Relaxed point defects in KTi3As3Si3 (Fmmm)

Each is one defect in a periodic cell, named by the atoms that it adds and removes. Nearby atoms may have rearranged, and its site needn't be the most stable one. Unless it was free, the lattice is the bulk crystal's, which may come from another functional.

One interstitial He atom (As18HeK6Si18Ti18), relaxed in r2SCAN with the lattice free:
61
Lattice="7.2439 7.3164 0.0017 0 -7.3202 -11.4082 -14.4878 -14.6403 -22.8164" pbc="T T T"
Si -10.852 -15.926 -28.534
Si -8.437 -13.469 -28.534
Si -6.023 -11.039 -28.53
Ti -9.645 -14.699 -26.468
Ti -7.23 -12.246 -26.481
Ti -4.816 -9.833 -26.481
As -12.059 -14.698 -25.573
As -9.645 -12.251 -25.423
As -7.23 -9.828 -25.405
K -12.068 -12.607 -22.829
K -7.222 -12.607 -22.829
K -4.829 -9.466 -22.827
He -2.401 -7.368 -22.827
As -9.645 -12.245 -20.239
As -7.23 -9.822 -20.244
As -4.815 -7.376 -20.081
Ti -12.059 -12.241 -19.176
Ti -7.23 -12.241 -19.176
Ti -9.645 -9.828 -19.174
Ti -4.815 -9.828 -19.175
Ti -7.23 -7.376 -19.197
Ti -2.401 -7.376 -19.186
Si -8.437 -8.606 -17.126
Si -6.023 -8.606 -17.124
Si -3.609 -8.607 -17.123
Si -6.023 -6.148 -17.123
Si -3.609 -6.147 -17.123
Si -1.193 -6.147 -17.123
Si -3.609 -3.719 -17.122
Si -1.193 -3.719 -17.122
Si 1.221 -3.719 -17.122
Ti -4.818 -7.378 -15.052
Ti -2.401 -4.923 -15.072
Ti 0.015 -2.512 -15.072
As -7.231 -7.378 -14.165
As -2.401 -7.377 -14.185
As -4.815 -4.932 -14
As 0.014 -4.932 -14
As -2.401 -2.508 -14.009
As 2.429 -2.508 -13.997
K -2.401 -5.293 -11.423
K 0.028 -2.146 -11.419
K 4.843 -2.138 -11.421
As -4.815 -4.926 -8.839
As 0.014 -4.926 -8.839
As -2.401 -2.503 -8.828
As 2.429 -2.502 -8.836
As 0.014 -0.056 -8.673
As 4.843 -0.056 -8.679
Ti -2.401 -4.921 -7.767
Ti 0.013 -2.508 -7.767
Ti 2.429 -0.056 -7.789
Si -1.193 -1.287 -5.715
Si 1.221 -1.286 -5.716
Si 1.221 1.172 -5.715
Si 3.635 1.172 -5.718
Si 3.635 3.601 -5.715
Si 6.051 3.601 -5.715
Ti 2.429 2.394 -3.665
Ti 4.843 4.805 -3.665
Ti 0.016 -0.058 -3.644
